Relaxed structures from a DFT study of these cases:
- an N vacancy with added H near the interface of pseudomorphic Al0.25Ga0.75N on GaN(0001)
- an N vacancy near the interface of pseudomorphic Al0.25Ga0.75N on GaN(0001)

They can include metastable forms and reference structures, such as a clean host or a free molecule. Learned potentials proposed many of the starting structures, and made any amorphous part.

A periodic cell (Al20Ga140HN159, charge +1, net moment 1 μB), relaxed in r2SCAN:
320
Lattice="12.7344 0 0 0 11.0283 0 0 0 25.7721" pbc="T T T"
N 3.175 1.843 0.673
N 6.357 1.844 0.718
N 9.541 1.842 0.669
N 12.726 1.845 0.716
N 1.582 4.599 0.718
N 4.767 4.598 0.718
N 7.946 4.598 0.716
N 11.135 4.599 0.716
N 3.175 7.358 0.719
N 6.356 7.357 0.672
N 9.54 7.359 0.714
N 12.726 7.357 0.672
N 1.585 10.113 0.718
N 4.764 10.113 0.718
N 7.95 10.113 0.715
N 11.132 10.113 0.715
Ga 1.589 0.928 1.338
Ga 4.76 0.927 1.34
Ga 7.953 0.927 1.336
Ga 11.127 0.928 1.333
Ga 3.174 3.675 1.339
Ga 9.539 3.675 1.333
Ga 12.725 3.681 1.348
Ga 1.577 6.441 1.338
Ga 4.771 6.44 1.339
Ga 7.943 6.441 1.335
Ga 11.137 6.442 1.334
Ga 6.356 9.19 1.338
Ga 9.54 9.196 1.345
Ga 12.725 9.191 1.336
Ga 6.356 3.68 1.351
Ga 3.175 9.195 1.35
N 1.583 0.931 3.298
N 4.757 0.929 3.301
N 7.945 0.929 3.295
N 11.126 0.931 3.292
N 3.168 3.683 3.301
N 6.349 3.684 3.306
N 9.533 3.683 3.291
N 12.721 3.685 3.304
N 1.575 6.444 3.3
N 4.762 6.441 3.3
N 7.939 6.443 3.293
N 11.128 6.445 3.293
N 3.171 9.198 3.305
N 6.35 9.198 3.297
N 9.534 9.201 3.298
N 12.721 9.2 3.296
Ga 3.17 1.85 3.939
Ga 6.352 1.845 3.93
Ga 9.534 1.847 3.926
Ga 12.72 1.844 3.923
Ga 1.578 4.605 3.926
Ga 4.759 4.603 3.934
Ga 7.942 4.605 3.924
Ga 11.123 4.605 3.916
Ga 3.17 7.361 3.928
Ga 6.351 7.362 3.931
Ga 9.531 7.363 3.919
Ga 12.717 7.364 3.925
Ga 1.58 10.121 3.926
Ga 4.761 10.12 3.933
Ga 7.942 10.119 3.926
Ga 11.125 10.122 3.92
N 6.347 1.846 5.89
N 12.719 1.847 5.885
N 3.167 1.86 5.905
N 9.53 1.851 5.884
N 1.57 4.611 5.895
N 4.752 4.604 5.9
N 7.936 4.608 5.883
N 11.117 4.608 5.876
N 3.165 7.364 5.892
N 6.345 7.366 5.889
N 9.524 7.368 5.877
N 12.71 7.372 5.887
N 1.58 10.127 5.886
N 4.754 10.124 5.895
N 7.937 10.122 5.885
N 11.118 10.128 5.878
Ga 1.577 0.934 6.523
Ga 4.758 0.932 6.53
Ga 7.94 0.93 6.518
Ga 11.121 0.936 6.512
Ga 3.16 3.696 6.531
Ga 6.35 3.683 6.518
Ga 9.525 3.688 6.51
Ga 12.704 3.686 6.491
Ga 4.758 6.445 6.522
Ga 7.937 6.445 6.513
Ga 11.11 6.447 6.495
Ga 1.568 6.455 6.499
Ga 3.165 9.201 6.525
Ga 6.347 9.205 6.52
Ga 9.529 9.205 6.512
Ga 12.713 9.222 6.497
N 1.581 0.941 8.486
N 4.748 0.936 8.493
N 7.942 0.932 8.476
N 11.124 0.946 8.471
N 3.136 3.719 8.528
N 6.348 3.68 8.477
N 9.524 3.691 8.467
N 12.688 3.686 8.465
N 4.755 6.442 8.481
N 7.934 6.445 8.471
N 11.103 6.449 8.45
N 1.548 6.467 8.482
N 3.159 9.191 8.492
N 6.344 9.207 8.479
N 9.53 9.209 8.474
N 12.709 9.238 8.451
Ga 1.512 4.633 9.049
Ga 12.673 7.403 9.028
Ga 6.352 1.843 9.118
Ga 12.717 1.847 9.105
Ga 3.165 1.864 9.129
Ga 9.529 1.857 9.105
Ga 4.774 4.609 9.12
Ga 7.939 4.609 9.108
Ga 11.1 4.62 9.092
Ga 3.165 7.351 9.118
Ga 6.35 7.369 9.103
Ga 9.518 7.371 9.101
Ga 1.573 10.127 9.11
Ga 4.752 10.118 9.12
Ga 7.937 10.125 9.111
Ga 11.114 10.142 9.1
N 12.539 7.511 10.975
N 6.364 1.823 11.077
N 0.018 1.886 11.066
N 3.185 1.884 11.089
N 9.539 1.863 11.061
N 4.87 4.593 11.068
N 7.978 4.612 11.066
N 11.117 4.629 11.051
N 3.164 7.269 11.076
N 6.376 7.372 11.058
N 9.526 7.376 11.059
N 1.58 10.13 11.071
N 4.738 10.091 11.079
N 7.94 10.121 11.068
N 11.108 10.177 11.059
H 0.698 7.155 11.296
Ga 1.603 0.946 11.725
Ga 4.774 0.903 11.724
Ga 7.962 0.92 11.715
Ga 11.128 0.97 11.712
Ga 6.426 3.656 11.713
Ga 9.544 3.684 11.715
Ga 12.705 3.73 11.67
Ga 4.839 6.43 11.716
Ga 7.955 6.447 11.712
Ga 11.084 6.448 11.712
Ga 3.142 9.143 11.709
Ga 6.356 9.199 11.714
Ga 9.534 9.214 11.697
Ga 12.687 9.305 11.718
Ga 3.338 3.667 11.816
Ga 2.061 5.803 11.802
N 0.033 3.674 13.616
N 1.589 6.373 13.632
N 3.182 9.161 13.648
N 9.558 9.188 13.641
N 1.637 0.924 13.677
N 4.758 0.91 13.678
N 8.003 0.931 13.672
N 11.124 0.937 13.667
N 9.572 3.637 13.669
N 6.396 3.661 13.657
N 4.828 6.433 13.674
N 7.941 6.445 13.67
N 11.183 6.445 13.652
N 0.006 9.144 13.655
N 6.375 9.144 13.67
N 3.24 3.591 13.763
Al 0.026 7.325 14.234
Ga 0.014 1.828 14.287
Al 3.207 1.79 14.318
Ga 6.38 1.823 14.302
Al 9.561 1.834 14.282
Ga 1.619 4.54 14.349
Ga 4.823 4.585 14.331
Ga 7.981 4.591 14.3
Ga 11.162 4.592 14.286
Ga 3.199 7.327 14.29
Al 6.384 7.346 14.286
Ga 9.561 7.353 14.291
Ga 1.598 10.092 14.295
Ga 4.782 10.083 14.294
Ga 7.966 10.104 14.294
Ga 11.146 10.103 14.293
N 0.023 7.334 16.135
N 3.195 1.811 16.198
N 9.562 1.83 16.171
N 0.011 1.866 16.238
N 7.944 4.568 16.249
N 11.193 4.566 16.235
N 6.38 7.341 16.174
N 3.192 7.369 16.239
N 9.566 7.379 16.241
N 1.63 10.077 16.243
N 4.752 10.073 16.246
N 7.999 10.082 16.245
N 11.122 10.081 16.24
N 6.376 1.861 16.253
N 1.575 4.553 16.275
N 4.827 4.568 16.271
Ga 11.167 6.429 16.843
Ga 0.009 9.163 16.844
Al 3.19 9.175 16.85
Al 9.56 9.181 16.849
Ga 1.602 0.905 16.865
Ga 4.784 0.901 16.869
Ga 7.977 0.912 16.858
Ga 11.146 0.913 16.854
Ga 3.206 3.646 16.872
Al 0.007 3.66 16.864
Al 6.386 3.663 16.864
Ga 9.566 3.66 16.855
Ga 1.596 6.424 16.859
Ga 4.795 6.429 16.866
Ga 7.966 6.428 16.858
Ga 6.378 9.172 16.858
N 0.004 3.665 18.746
N 6.377 3.666 18.748
N 3.188 9.179 18.738
N 9.557 9.182 18.736
N 1.628 0.927 18.814
N 4.751 0.926 18.817
N 8 0.93 18.81
N 11.117 0.929 18.805
N 3.193 3.627 18.819
N 9.56 3.631 18.807
N 1.564 6.443 18.808
N 4.814 6.446 18.814
N 7.934 6.445 18.809
N 11.185 6.445 18.798
N 0.005 9.139 18.799
N 6.374 9.144 18.81
Ga 0.004 1.835 19.423
Al 3.189 1.826 19.421
Ga 6.375 1.835 19.424
Al 9.558 1.831 19.415
Ga 1.593 4.582 19.42
Ga 4.79 4.584 19.423
Ga 7.962 4.585 19.42
Ga 11.155 4.586 19.419
Al 0.005 7.343 19.415
Al 6.375 7.345 19.418
Ga 3.188 7.351 19.421
Ga 9.559 7.352 19.414
Ga 1.601 10.094 19.417
Ga 4.774 10.094 19.421
Ga 7.971 10.098 19.418
Ga 11.143 10.097 19.413
N 3.185 1.832 21.306
N 9.553 1.834 21.302
N 0.001 7.348 21.301
N 6.369 7.348 21.304
N 0.001 1.871 21.375
N 6.369 1.871 21.376
N 1.56 4.572 21.374
N 4.81 4.572 21.376
N 7.929 4.572 21.374
N 11.177 4.574 21.372
N 3.184 7.385 21.374
N 9.554 7.386 21.369
N 1.625 10.084 21.371
N 4.743 10.084 21.375
N 7.993 10.086 21.372
N 11.112 10.086 21.369
Ga 1.599 0.917 21.98
Ga 4.77 0.917 21.98
Ga 7.967 0.919 21.979
Ga 11.136 0.918 21.978
Al 0.001 3.673 21.98
Ga 3.185 3.664 21.98
Al 6.369 3.672 21.98
Ga 9.552 3.665 21.979
Ga 1.586 6.433 21.98
Ga 4.783 6.433 21.98
Ga 7.954 6.434 21.978
Ga 11.15 6.434 21.979
Ga 0 9.178 21.978
Al 3.183 9.186 21.981
Ga 6.368 9.178 21.979
Al 9.552 9.186 21.976
N 1.623 0.939 23.934
N 4.736 0.939 23.935
N 7.99 0.939 23.933
N 11.104 0.939 23.933
N 3.179 3.636 23.935
N 9.547 3.636 23.933
N 6.363 3.676 23.872
N 12.731 3.676 23.871
N 1.553 6.453 23.935
N 4.806 6.453 23.935
N 7.92 6.454 23.933
N 11.174 6.454 23.933
N 3.179 9.19 23.872
N 6.363 9.15 23.934
N 9.547 9.19 23.868
N 12.73 9.15 23.933
Al 3.179 1.839 24.545
Ga 6.362 1.843 24.536
Al 9.546 1.838 24.543
Ga 12.73 1.843 24.534
Ga 1.584 4.593 24.536
Ga 4.775 4.593 24.536
Ga 7.95 4.593 24.534
Ga 11.142 4.593 24.534
Ga 3.179 7.357 24.536
Al 6.362 7.353 24.544
Ga 9.546 7.357 24.533
Al 12.73 7.353 24.544
Ga 1.591 10.107 24.536
Ga 4.767 10.107 24.536
Ga 7.958 10.107 24.534
Ga 11.134 10.107 24.534

A periodic cell (Al20Ga140HN159, charge +1, net moment 1 μB), relaxed in r2SCAN:
320
Lattice="12.7344 0 0 0 11.0283 0 0 0 25.7721" pbc="T T T"
N 0 1.857 0.719
N 3.181 1.855 0.674
N 6.365 1.856 0.72
N 9.55 1.854 0.674
N 1.589 4.609 0.719
N 4.775 4.606 0.716
N 7.956 4.607 0.72
N 11.144 4.606 0.716
N 3.184 7.369 0.717
N 6.367 7.366 0.669
N 9.549 7.368 0.714
N 12.732 7.367 0.671
N 1.592 10.13 0.713
N 4.775 10.128 0.714
N 7.959 10.123 0.714
N 11.137 10.128 0.714
Ga 1.596 0.943 1.345
Ga 4.767 0.941 1.342
Ga 7.963 0.937 1.338
Ga 11.138 0.941 1.342
Ga 3.182 3.686 1.343
Ga 9.551 3.686 1.344
Ga 4.783 6.447 1.333
Ga 7.953 6.45 1.337
Ga 11.143 6.447 1.333
Ga 1.586 6.452 1.336
Ga 3.183 9.212 1.338
Ga 6.366 9.199 1.334
Ga 9.549 9.205 1.346
Ga 12.732 9.206 1.326
Ga -0.001 3.692 1.355
Ga 6.365 3.692 1.356
N 7.959 0.941 3.297
N 1.592 0.952 3.31
N 4.768 0.951 3.304
N 11.144 0.95 3.304
N 0.002 3.701 3.313
N 3.178 3.699 3.305
N 6.362 3.7 3.314
N 9.553 3.698 3.306
N 4.783 6.446 3.292
N 11.136 6.446 3.292
N 1.589 6.461 3.3
N 7.956 6.452 3.296
N 3.184 9.225 3.289
N 6.365 9.208 3.293
N 9.55 9.21 3.3
N 12.731 9.223 3.282
Ga 0 1.869 3.95
Ga 6.368 1.86 3.932
Ga 9.547 1.861 3.936
Ga 1.591 4.62 3.935
Ga 4.766 4.612 3.947
Ga 7.958 4.616 3.934
Ga 11.147 4.612 3.947
Ga 3.199 7.386 3.893
Ga 6.368 7.372 3.928
Ga 9.547 7.371 3.925
Ga 12.716 7.387 3.897
Ga 1.59 10.137 3.92
Ga 4.778 10.137 3.922
Ga 7.957 10.13 3.926
Ga 11.139 10.137 3.922
Ga 3.181 1.87 3.953
N 3.215 7.406 5.844
N 12.7 7.407 5.846
N 0.004 1.887 5.922
N 3.177 1.888 5.924
N 6.37 1.864 5.891
N 9.546 1.865 5.893
N 4.753 4.609 5.92
N 7.958 4.614 5.896
N 11.162 4.609 5.92
N 1.591 4.659 5.91
N 6.368 7.372 5.887
N 9.547 7.371 5.885
N 1.59 10.14 5.881
N 4.783 10.146 5.88
N 7.957 10.131 5.885
N 11.133 10.146 5.88
Ga 1.591 6.538 6.383
Ga 1.59 0.943 6.527
Ga 7.957 0.938 6.521
Ga 4.779 0.951 6.517
Ga 11.137 0.951 6.517
Ga 6.362 3.697 6.529
Ga 9.553 3.698 6.529
Ga 4.776 6.456 6.511
Ga 7.958 6.452 6.518
Ga 11.139 6.456 6.511
Ga 3.193 9.234 6.503
Ga 6.367 9.211 6.514
Ga 9.548 9.211 6.514
Ga 12.722 9.234 6.503
Ga 0.035 3.725 6.589
Ga 3.145 3.725 6.59
N 1.59 6.718 8.327
N 1.59 0.924 8.487
N 4.791 0.932 8.475
N 7.957 0.928 8.481
N 11.124 0.932 8.475
N 6.355 3.69 8.494
N 9.559 3.69 8.491
H 1.588 5.718 8.498
N 4.773 6.438 8.473
N 7.957 6.437 8.476
N 11.141 6.438 8.473
N 3.2 9.239 8.464
N 6.37 9.193 8.473
N 9.545 9.193 8.475
N 12.715 9.24 8.461
N 0.053 3.693 8.595
N 3.126 3.694 8.594
Ga 3.2 1.803 9.114
Ga 6.373 1.848 9.119
Ga 9.542 1.85 9.116
Ga 12.715 1.801 9.118
Ga 4.759 4.605 9.13
Ga 7.959 4.604 9.114
Ga 11.153 4.605 9.13
Ga 3.234 7.419 9.091
Ga 6.372 7.356 9.108
Ga 9.543 7.354 9.11
Ga 12.68 7.421 9.088
Ga 1.589 10.115 9.107
Ga 4.795 10.126 9.109
Ga 7.956 10.115 9.112
Ga 11.122 10.126 9.109
Ga 1.592 4.224 9.753
N 3.208 7.363 11.04
N 12.707 7.365 11.034
N 3.207 1.744 11.073
N 12.708 1.739 11.079
N 6.37 1.824 11.076
N 9.545 1.826 11.071
N 4.744 4.574 11.09
N 7.96 4.583 11.072
N 11.165 4.574 11.089
N 6.366 7.327 11.062
N 9.548 7.324 11.067
N 1.588 10.081 11.063
N 4.793 10.084 11.066
N 7.955 10.095 11.07
N 11.126 10.083 11.066
Ga 1.589 6.459 11.586
Ga 1.591 0.871 11.723
Ga 4.811 0.869 11.729
Ga 7.959 0.902 11.717
Ga 11.1 0.868 11.729
Ga 3.249 3.538 11.749
Ga 12.67 3.54 11.735
Ga 6.375 3.658 11.71
Ga 9.541 3.655 11.721
Ga 4.774 6.423 11.714
Ga 7.956 6.418 11.715
Ga 11.143 6.422 11.713
Ga 3.191 9.192 11.701
Ga 6.374 9.162 11.712
Ga 9.54 9.163 11.701
Ga 12.724 9.19 11.711
N 0.004 3.648 13.64
N 6.365 3.659 13.65
N 1.559 6.411 13.576
N 3.182 9.171 13.641
N 9.547 9.171 13.645
N 1.622 0.912 13.674
N 4.748 0.915 13.679
N 7.989 0.92 13.673
N 11.105 0.914 13.68
N 3.178 3.613 13.665
N 9.55 3.623 13.673
N 4.805 6.434 13.665
N 7.926 6.434 13.671
N 11.171 6.433 13.663
N -0.001 9.135 13.663
N 6.368 9.136 13.669
Al 0.003 7.328 14.249
Ga -0.001 1.8 14.303
Al 3.182 1.8 14.29
Ga 6.37 1.82 14.301
Al 9.546 1.82 14.287
Ga 1.59 4.583 14.276
Ga 4.783 4.585 14.293
Ga 7.958 4.581 14.297
Ga 11.135 4.584 14.29
Ga 3.176 7.328 14.265
Al 6.368 7.337 14.28
Ga 9.548 7.337 14.293
Ga 1.591 10.082 14.295
Ga 4.778 10.084 14.298
Ga 7.958 10.092 14.294
Ga 11.137 10.083 14.298
N 0.008 7.333 16.144
N 3.182 1.823 16.171
N 9.55 1.825 16.174
N 0 1.859 16.245
N 6.366 1.861 16.249
N 1.56 4.565 16.223
N 4.803 4.563 16.238
N 7.927 4.564 16.245
N 11.176 4.563 16.236
N 6.365 7.338 16.168
N 3.176 7.37 16.221
N 9.552 7.374 16.243
N 1.622 10.076 16.243
N 4.743 10.075 16.246
N 7.989 10.078 16.245
N 11.112 10.075 16.246
Al 0 3.664 16.846
Ga 1.585 6.423 16.849
Ga 4.777 6.426 16.848
Ga 11.153 6.425 16.846
Ga 0 9.163 16.848
Al 3.182 9.173 16.844
Ga 1.597 0.906 16.858
Ga 4.77 0.907 16.858
Ga 7.964 0.909 16.858
Ga 11.133 0.907 16.857
Ga 3.181 3.656 16.852
Al 6.366 3.663 16.851
Ga 9.55 3.656 16.855
Ga 7.952 6.424 16.855
Ga 6.367 9.169 16.856
Al 9.549 9.176 16.851
N 0.001 3.669 18.732
N 6.365 3.67 18.737
N 3.182 9.18 18.732
N 9.55 9.183 18.738
N 1.624 0.929 18.807
N 4.741 0.93 18.807
N 7.991 0.931 18.809
N 11.109 0.93 18.807
N 3.181 3.631 18.802
N 9.551 3.632 18.806
N 1.558 6.443 18.799
N 4.805 6.445 18.8
N 7.925 6.445 18.806
N 11.177 6.445 18.799
N -0.001 9.142 18.801
N 6.366 9.145 18.807
Ga -0.001 1.839 19.415
Al 3.183 1.832 19.413
Ga 6.366 1.838 19.417
Al 9.55 1.832 19.415
Ga 1.585 4.585 19.416
Ga 4.779 4.586 19.414
Ga 7.952 4.585 19.416
Ga 11.149 4.586 19.414
Al 0 7.345 19.412
Al 6.365 7.345 19.412
Ga 3.182 7.351 19.415
Ga 9.551 7.352 19.414
Ga 1.597 10.096 19.414
Ga 4.767 10.098 19.415
Ga 7.964 10.099 19.417
Ga 11.137 10.098 19.415
N 3.183 1.839 21.299
N 9.55 1.838 21.301
N 0 7.351 21.299
N 6.365 7.351 21.299
N -0.001 1.877 21.369
N 6.366 1.876 21.371
N 1.558 4.576 21.369
N 4.806 4.576 21.369
N 7.925 4.575 21.37
N 11.175 4.576 21.369
N 3.182 7.39 21.369
N 9.551 7.389 21.369
N 1.623 10.09 21.369
N 4.741 10.09 21.37
N 7.991 10.09 21.371
N 11.11 10.09 21.369
Ga 1.597 0.924 21.975
Ga 4.767 0.924 21.976
Ga 7.965 0.924 21.978
Ga 11.135 0.924 21.976
Al -0.001 3.677 21.977
Ga 3.182 3.669 21.977
Al 6.366 3.677 21.977
Ga 9.55 3.669 21.977
Ga 1.584 6.437 21.977
Ga 4.781 6.437 21.976
Ga 7.951 6.437 21.975
Ga 11.149 6.437 21.976
Ga -0.001 9.183 21.976
Al 3.182 9.191 21.977
Ga 6.366 9.183 21.975
Al 9.55 9.191 21.976
N 1.625 0.949 23.931
N 4.739 0.948 23.932
N 7.993 0.947 23.934
N 11.107 0.948 23.932
N 3.182 3.644 23.933
N 9.549 3.643 23.933
N -0.001 3.683 23.869
N 6.366 3.683 23.869
N 1.556 6.46 23.933
N 4.809 6.46 23.932
N 7.923 6.459 23.931
N 11.177 6.46 23.932
N 3.183 9.198 23.869
N 6.366 9.157 23.931
N 9.55 9.197 23.868
N 12.733 9.158 23.932
Al 3.182 1.847 24.545
Al 9.55 1.847 24.545
Ga -0.001 1.851 24.536
Ga 6.366 1.851 24.537
Ga 1.587 4.6 24.536
Ga 4.778 4.599 24.534
Ga 7.954 4.6 24.536
Ga 11.145 4.599 24.534
Ga 3.183 7.364 24.534
Al 6.367 7.36 24.541
Ga 9.549 7.364 24.532
Al 12.733 7.36 24.543
Ga 1.594 10.118 24.531
Ga 4.772 10.117 24.532
Ga 7.962 10.115 24.533
Ga 11.136 10.117 24.532

A periodic cell (Al20Ga140HN159), relaxed in r2SCAN:
320
Lattice="12.7344 0 0 0 11.0283 0 0 0 25.7721" pbc="T T T"
N 3.178 1.836 0.665
N 6.358 1.838 0.713
N 9.538 1.834 0.663
N 12.725 1.834 0.71
N 1.581 4.592 0.711
N 4.769 4.594 0.712
N 7.944 4.594 0.71
N 11.132 4.593 0.71
N 3.177 7.353 0.712
N 6.358 7.352 0.669
N 9.539 7.354 0.71
N 12.727 7.351 0.663
N 1.587 10.103 0.709
N 4.766 10.106 0.715
N 7.95 10.107 0.714
N 11.131 10.102 0.709
Ga 1.592 0.916 1.327
Ga 4.763 0.919 1.338
Ga 7.952 0.919 1.338
Ga 11.123 0.915 1.326
Ga 3.176 3.667 1.331
Ga 6.356 3.673 1.348
Ga 9.535 3.666 1.326
Ga 12.723 3.673 1.339
Ga 1.579 6.436 1.331
Ga 4.773 6.435 1.338
Ga 7.943 6.435 1.336
Ga 11.137 6.439 1.326
Ga 3.177 9.188 1.35
Ga 6.358 9.183 1.342
Ga 9.54 9.188 1.348
Ga 12.726 9.182 1.332
N 1.589 0.907 3.277
N 4.762 0.914 3.292
N 7.942 0.914 3.293
N 11.118 0.905 3.277
N 3.172 3.668 3.284
N 6.349 3.67 3.298
N 9.524 3.666 3.276
N 12.714 3.667 3.289
N 1.579 6.432 3.284
N 4.766 6.431 3.292
N 7.942 6.431 3.291
N 11.129 6.441 3.276
N 3.175 9.185 3.3
N 6.354 9.185 3.297
N 9.534 9.186 3.298
N 12.724 9.184 3.286
Ga 3.172 1.832 3.924
Ga 6.351 1.833 3.934
Ga 9.534 1.831 3.921
Ga 12.72 1.812 3.89
Ga 1.579 4.591 3.906
Ga 4.76 4.593 3.927
Ga 7.939 4.592 3.925
Ga 11.11 4.599 3.889
Ga 3.174 7.347 3.928
Ga 6.354 7.349 3.938
Ga 9.534 7.348 3.926
Ga 12.722 7.349 3.922
Ga 1.581 10.1 3.928
Ga 4.764 10.107 3.937
Ga 7.944 10.106 3.934
Ga 11.13 10.097 3.925
N 12.716 1.787 5.831
N 11.087 4.606 5.83
N 3.169 1.833 5.876
N 6.347 1.834 5.891
N 9.531 1.828 5.874
N 1.563 4.582 5.858
N 4.754 4.594 5.881
N 7.928 4.593 5.879
N 3.172 7.344 5.882
N 9.531 7.348 5.88
N 12.723 7.345 5.874
N 6.352 7.351 5.892
N 1.581 10.093 5.884
N 4.76 10.109 5.894
N 7.944 10.105 5.89
N 11.13 10.085 5.88
Ga 12.67 3.641 6.385
Ga 1.583 0.906 6.501
Ga 4.754 0.919 6.536
Ga 7.939 0.915 6.524
Ga 11.119 0.896 6.496
Ga 3.161 3.672 6.5
Ga 6.341 3.674 6.527
Ga 9.518 3.668 6.496
Ga 1.578 6.421 6.5
Ga 4.762 6.429 6.527
Ga 7.944 6.428 6.525
Ga 11.129 6.434 6.499
Ga 3.172 9.18 6.53
Ga 6.352 9.19 6.531
Ga 9.534 9.181 6.525
Ga 12.725 9.176 6.53
N 12.581 3.588 8.283
N 1.592 0.908 8.458
N 4.744 0.933 8.495
N 7.936 0.917 8.479
N 11.101 0.871 8.453
N 3.15 3.689 8.456
N 6.333 3.679 8.485
N 9.491 3.661 8.451
N 1.59 6.403 8.457
N 4.77 6.435 8.48
N 7.951 6.431 8.481
N 11.14 6.439 8.456
N 0.001 9.163 8.492
N 3.175 9.178 8.487
N 6.353 9.198 8.486
N 9.537 9.179 8.484
Ga 12.699 1.776 9.017
Ga 1.473 4.528 8.966
Ga 11.073 4.596 9.016
Ga 6.348 1.841 9.123
Ga 9.534 1.827 9.103
Ga 3.155 1.873 9.14
Ga 4.741 4.602 9.127
Ga 7.928 4.595 9.121
Ga 0.02 7.315 9.138
Ga 3.174 7.335 9.128
Ga 9.549 7.344 9.119
Ga 6.361 7.358 9.119
Ga 1.589 10.104 9.122
Ga 4.76 10.119 9.127
Ga 7.95 10.109 9.12
Ga 11.139 10.078 9.122
Ga 0.258 3.82 10.872
N 0.015 1.871 11.014
N 11.187 4.593 11.015
N 9.567 1.838 11.059
N 6.373 1.853 11.079
N 3.153 1.976 11.101
N 4.798 4.626 11.08
N 7.995 4.602 11.078
N 0.108 7.273 11.099
N 9.597 7.348 11.077
N 3.218 7.372 11.081
N 6.4 7.38 11.073
N 1.604 10.142 11.081
N 7.976 10.121 11.076
N 11.185 10.105 11.081
N 4.776 10.16 11.084
Ga 7.969 0.933 11.712
Ga 11.175 0.945 11.7
Ga 1.598 0.972 11.708
Ga 4.749 0.989 11.719
Ga 6.381 3.693 11.705
Ga 9.606 3.675 11.7
Ga 7.989 6.445 11.711
Ga 11.203 6.416 11.706
Ga 4.812 6.461 11.718
Ga 0.047 9.153 11.716
Ga 3.192 9.209 11.707
Ga 6.373 9.22 11.714
Ga 9.575 9.196 11.7
Ga 3.117 3.892 11.81
Ga 1.745 6.278 11.811
H 12.661 3.637 12.861
N 9.564 9.201 13.649
N 1.631 0.952 13.679
N 4.752 0.957 13.681
N 8.005 0.953 13.674
N 11.133 0.95 13.668
N 6.386 3.691 13.655
N 9.577 3.653 13.669
N 4.828 6.468 13.686
N 7.947 6.463 13.674
N 11.193 6.455 13.677
N 0.015 9.159 13.679
N 3.201 9.207 13.658
N 6.381 9.172 13.675
N 3.218 3.65 13.77
N 1.585 6.483 13.771
N 0.014 3.686 13.869
Al 3.197 1.847 14.303
Al 9.568 1.85 14.278
Ga 6.379 1.853 14.293
Ga 4.81 4.615 14.321
Ga 7.976 4.606 14.287
Al 0.014 7.366 14.302
Ga 3.216 7.38 14.323
Al 6.387 7.369 14.281
Ga 9.567 7.365 14.288
Ga 1.607 10.116 14.294
Ga 4.79 10.129 14.291
Ga 7.973 10.124 14.289
Ga 11.156 10.116 14.285
Ga 0.015 1.793 14.352
Ga 1.656 4.636 14.367
Ga 11.112 4.635 14.352
N 3.191 1.839 16.198
N 9.563 1.849 16.174
N 7.942 4.585 16.248
N 0.002 7.364 16.197
N 6.382 7.364 16.176
N 9.562 7.397 16.248
N 8.001 10.103 16.247
N 11.121 10.102 16.246
N 0.009 1.872 16.289
N 6.378 1.885 16.251
N 1.572 4.587 16.305
N 4.825 4.592 16.275
N 11.175 4.591 16.289
N 3.203 7.403 16.276
N 1.633 10.099 16.254
N 4.757 10.103 16.251
Al 9.56 9.2 16.848
Ga 1.612 0.923 16.879
Ga 4.782 0.93 16.862
Ga 7.974 0.932 16.853
Ga 11.138 0.925 16.87
Al 0.007 3.683 16.879
Ga 3.202 3.674 16.873
Al 6.382 3.685 16.858
Ga 9.553 3.674 16.871
Ga 7.965 6.446 16.854
Ga 1.596 6.456 16.873
Ga 4.8 6.45 16.87
Ga 11.154 6.455 16.878
Ga 0.007 9.196 16.862
Al 3.197 9.204 16.86
Ga 6.379 9.194 16.854
N 6.376 3.682 18.748
N 9.556 9.196 18.74
N 1.631 0.943 18.829
N 4.751 0.945 18.817
N 7.998 0.944 18.81
N 11.111 0.942 18.822
N 3.193 3.643 18.827
N 9.553 3.642 18.823
N 0.003 3.681 18.763
N 1.565 6.463 18.827
N 4.817 6.46 18.823
N 7.932 6.458 18.812
N 11.179 6.461 18.828
N 0.005 9.161 18.818
N 3.19 9.201 18.75
N 6.374 9.159 18.811
Ga 0.003 1.848 19.427
Al 3.192 1.843 19.424
Al 9.553 1.842 19.422
Ga 6.374 1.851 19.419
Ga 1.594 4.599 19.423
Ga 4.79 4.599 19.422
Ga 7.958 4.6 19.422
Ga 11.15 4.598 19.426
Al 0.005 7.361 19.424
Ga 3.192 7.368 19.422
Al 6.375 7.36 19.418
Ga 9.553 7.367 19.421
Ga 1.603 10.111 19.426
Ga 4.778 10.113 19.42
Ga 7.97 10.113 19.415
Ga 11.14 10.11 19.422
N 3.186 1.841 21.31
N 9.55 1.841 21.308
N 0.001 7.357 21.31
N 6.37 7.357 21.305
N 0 1.878 21.381
N 6.369 1.88 21.375
N 1.56 4.58 21.379
N 4.811 4.581 21.378
N 7.926 4.581 21.377
N 11.175 4.58 21.38
N 3.186 7.395 21.378
N 9.55 7.395 21.376
N 1.626 10.093 21.38
N 4.745 10.094 21.376
N 7.993 10.095 21.372
N 11.109 10.093 21.376
Ga 1.6 0.926 21.98
Ga 4.771 0.925 21.979
Ga 7.965 0.925 21.978
Ga 11.135 0.925 21.98
Al 0 3.68 21.98
Ga 3.185 3.673 21.979
Al 6.367 3.679 21.98
Ga 9.549 3.672 21.98
Ga 1.587 6.441 21.979
Ga 4.784 6.441 21.978
Ga 7.952 6.441 21.979
Ga 11.148 6.442 21.979
Ga 0 9.187 21.98
Al 3.186 9.194 21.981
Ga 6.369 9.187 21.978
Al 9.549 9.194 21.979
N 1.623 0.94 23.934
N 4.738 0.939 23.933
N 7.988 0.939 23.932
N 11.102 0.939 23.933
N 3.18 3.637 23.933
N 9.545 3.636 23.933
N 6.362 3.676 23.87
N 12.73 3.677 23.87
N 1.554 6.455 23.933
N 4.808 6.455 23.933
N 7.919 6.455 23.933
N 11.172 6.455 23.933
N 3.182 9.191 23.87
N 6.364 9.151 23.933
N 9.544 9.192 23.869
N 12.73 9.151 23.932
Al 3.181 1.838 24.541
Ga 6.363 1.843 24.535
Al 9.544 1.837 24.54
Ga 12.73 1.842 24.532
Ga 1.584 4.594 24.532
Ga 4.775 4.594 24.534
Ga 7.948 4.594 24.533
Ga 11.14 4.594 24.531
Ga 3.181 7.358 24.534
Al 6.362 7.354 24.544
Ga 9.544 7.358 24.532
Al 12.73 7.353 24.54
Ga 1.593 10.106 24.532
Ga 4.769 10.108 24.536
Ga 7.957 10.108 24.536
Ga 11.133 10.106 24.532
